Relaxed structures: Fm-3m RbF(100) on Fm-3m NaCl(100)

5 cells of RbF(100) on 5 of NaCl(100), with [03-1] along [01-3]; the film is strained by −0.7% and −0.7% in the plane and +0.5% along its normal. The learned potential PET-MAD placed the film on the substrate, for up to three pairs of terminations. DFT then relaxed up to 6 Å on each side of the interface, with the rest of the substrate held and the rest of the film rigid, and the same atoms of each slab alone.

The interface (35 Cl, 35 F, 35 Na and 35 Rb atoms), relaxed in r2SCAN+rVV10:
140
Lattice="3.9255 7.8509 0 -7.8509 3.9255 0 0 0 50.4" pbc="T T F"
Cl -1.96 1.96 6.764
Cl -5.885 5.886 6.764
Cl -1.96 5.886 6.764
Cl 1.966 5.886 6.764
Cl -1.96 9.811 6.764
Na -7.848 3.925 6.87
Na -3.922 3.925 6.87
Na 0.003 3.924 6.87
Na -3.922 7.85 6.87
Na 0.003 7.85 6.87
Na -1.952 1.968 9.578
Cl -7.848 3.925 9.609
Cl -3.923 3.925 9.609
Cl 0.002 3.925 9.609
Na -5.877 5.893 9.578
Na -1.952 5.893 9.578
Na 1.974 5.893 9.578
Cl -3.923 7.85 9.609
Cl 0.003 7.85 9.609
Na -1.952 9.819 9.578
Na 0 0 12.376
Cl -1.963 1.963 12.376
Na -3.926 3.925 12.376
Na 0 3.925 12.376
Cl -5.888 5.888 12.376
Cl -1.963 5.888 12.376
Cl 1.963 5.888 12.376
Na -3.925 7.851 12.376
Na 0 7.851 12.376
Cl -1.963 9.814 12.376
Cl 0 0 15.152
Na -1.963 1.963 15.152
Cl -3.926 3.925 15.152
Cl 0 3.925 15.152
Na -5.888 5.888 15.152
Na -1.963 5.888 15.152
Na 1.963 5.888 15.152
Cl -3.925 7.851 15.152
Cl 0 7.851 15.152
Na -1.963 9.814 15.152
Na 0 0 17.928
Cl -1.963 1.963 17.928
Na -3.926 3.925 17.928
Na 0 3.925 17.928
Cl -5.888 5.888 17.928
Cl -1.963 5.888 17.928
Cl 1.963 5.888 17.928
Na -3.925 7.851 17.928
Na 0 7.851 17.928
Cl -1.963 9.814 17.928
Cl -3.917 3.913 20.688
Cl 0.003 3.934 20.689
Na -1.968 5.882 20.69
Cl -3.939 7.832 20.685
Cl 3.92 7.845 20.741
Cl -0.019 7.854 20.685
Na -1.939 1.933 20.754
Na -5.92 5.854 20.754
Na 1.982 5.911 20.751
Na -1.997 9.835 20.75
Na -3.913 3.913 23.39
Na -0.004 3.941 23.392
Na -3.938 7.821 23.38
Na -0.033 7.847 23.381
Cl -1.973 5.881 23.49
Cl -1.978 1.952 23.568
Cl -5.901 5.887 23.568
Cl 1.954 5.872 23.565
Cl -1.963 9.807 23.563
Na 3.911 7.834 24.011
F 3.89 7.798 26.248
Rb 0.363 2.693 26.749
Rb 1.134 8.193 26.744
Rb -4.371 8.966 26.747
Rb -5.137 3.462 26.751
Rb -2.003 5.83 26.85
F -2.415 3.092 26.892
F 0.733 5.416 26.883
F -4.739 6.239 26.896
F -1.593 8.566 26.884
F 0.338 2.643 29.538
F -5.183 3.477 29.539
Rb 3.884 7.785 29.549
F 1.173 8.162 29.532
F -4.348 9.001 29.535
Rb -2.418 3.079 29.608
Rb 0.737 5.407 29.607
F -2.004 5.822 29.623
Rb -4.747 6.235 29.61
Rb -1.592 8.563 29.605
Rb 0.349 2.665 32.387
F -2.399 3.058 32.387
Rb -5.147 3.45 32.387
F 0.742 5.413 32.387
Rb -2.006 5.806 32.387
F -4.754 6.198 32.387
F 3.882 7.768 32.387
Rb 1.134 8.161 32.387
F -1.614 8.553 32.387
Rb -4.362 8.946 32.387
F 0.349 2.665 35.196
Rb -2.399 3.058 35.196
F -5.147 3.45 35.196
Rb 0.742 5.413 35.196
F -2.006 5.806 35.196
Rb -4.754 6.198 35.196
Rb 3.882 7.768 35.196
F 1.134 8.161 35.196
Rb -1.614 8.553 35.196
F -4.362 8.946 35.196
Rb 0.349 2.665 38.004
F -2.399 3.058 38.004
Rb -5.147 3.45 38.004
F 0.742 5.413 38.004
Rb -2.006 5.806 38.004
F -4.754 6.198 38.004
F 3.882 7.768 38.004
Rb 1.134 8.161 38.004
F -1.614 8.553 38.004
Rb -4.362 8.946 38.004
F 0.35 2.67 40.841
Rb -2.391 3.065 40.808
F -5.146 3.455 40.841
Rb 0.749 5.421 40.808
F -2.006 5.811 40.841
Rb -4.746 6.206 40.808
F 1.135 8.166 40.841
Rb -1.606 8.561 40.808
F -4.361 8.951 40.841
Rb -3.961 11.701 40.808
Rb 0.347 2.666 43.627
F -2.402 3.058 43.571
Rb -5.148 3.451 43.627
F 0.739 5.413 43.571
Rb -2.008 5.807 43.627
F -4.757 6.198 43.571
F 3.879 7.768 43.571
Rb 1.133 8.162 43.627
F -1.617 8.553 43.571
Rb -4.363 8.947 43.627

The strained slab of Fm-3m RbF(100) alone (35 F and 35 Rb atoms), relaxed in r2SCAN+rVV10:
70
Lattice="3.9255 7.8509 0 -7.8509 3.9255 0 0 0 30.24" pbc="T T F"
Rb 0.345 2.653 6.688
F -2.404 3.045 6.744
Rb -5.151 3.438 6.688
F 0.736 5.4 6.744
Rb -2.01 5.793 6.688
F -4.759 6.185 6.744
F 3.877 7.755 6.744
Rb 1.13 8.148 6.688
F -1.619 8.54 6.744
Rb -4.366 8.934 6.688
F 0.344 2.653 9.48
Rb -2.402 3.045 9.51
F -5.152 3.438 9.48
Rb 0.738 5.4 9.51
F -2.012 5.793 9.48
Rb -4.757 6.185 9.51
Rb 3.879 7.756 9.51
F 1.129 8.148 9.48
Rb -1.617 8.541 9.51
F -4.367 8.933 9.48
Rb 0.347 2.652 12.312
F -2.401 3.044 12.312
Rb -5.149 3.437 12.312
F 0.739 5.399 12.312
Rb -2.009 5.792 12.312
F -4.757 6.185 12.312
Rb 1.132 8.147 12.312
F -1.616 8.54 12.312
Rb -4.364 8.932 12.312
F -3.971 11.68 12.312
F 0.347 2.652 15.121
Rb -2.401 3.044 15.121
F -5.149 3.437 15.121
Rb 0.739 5.399 15.121
F -2.009 5.792 15.121
Rb -4.757 6.185 15.121
F 1.132 8.147 15.121
Rb -1.616 8.54 15.121
F -4.364 8.932 15.121
Rb -3.971 11.68 15.121
Rb 0.347 2.652 17.93
F -2.401 3.044 17.93
Rb -5.149 3.437 17.93
F 0.739 5.399 17.93
Rb -2.009 5.792 17.93
F -4.757 6.185 17.93
Rb 1.132 8.147 17.93
F -1.616 8.54 17.93
Rb -4.364 8.932 17.93
F -3.971 11.68 17.93
Rb -2.393 3.052 20.734
Rb 0.747 5.407 20.734
Rb -4.749 6.192 20.734
Rb -1.608 8.548 20.734
Rb -3.964 11.688 20.734
F 0.347 2.657 20.766
F -5.148 3.442 20.766
F -2.008 5.797 20.766
F 1.133 8.153 20.766
F -4.363 8.938 20.766
F -2.404 3.044 23.496
F 0.736 5.399 23.496
F -4.759 6.184 23.496
F 3.877 7.755 23.496
F -1.619 8.54 23.496
Rb 0.345 2.653 23.552
Rb -5.151 3.438 23.552
Rb -2.01 5.793 23.552
Rb 1.13 8.148 23.552
Rb -4.365 8.934 23.552
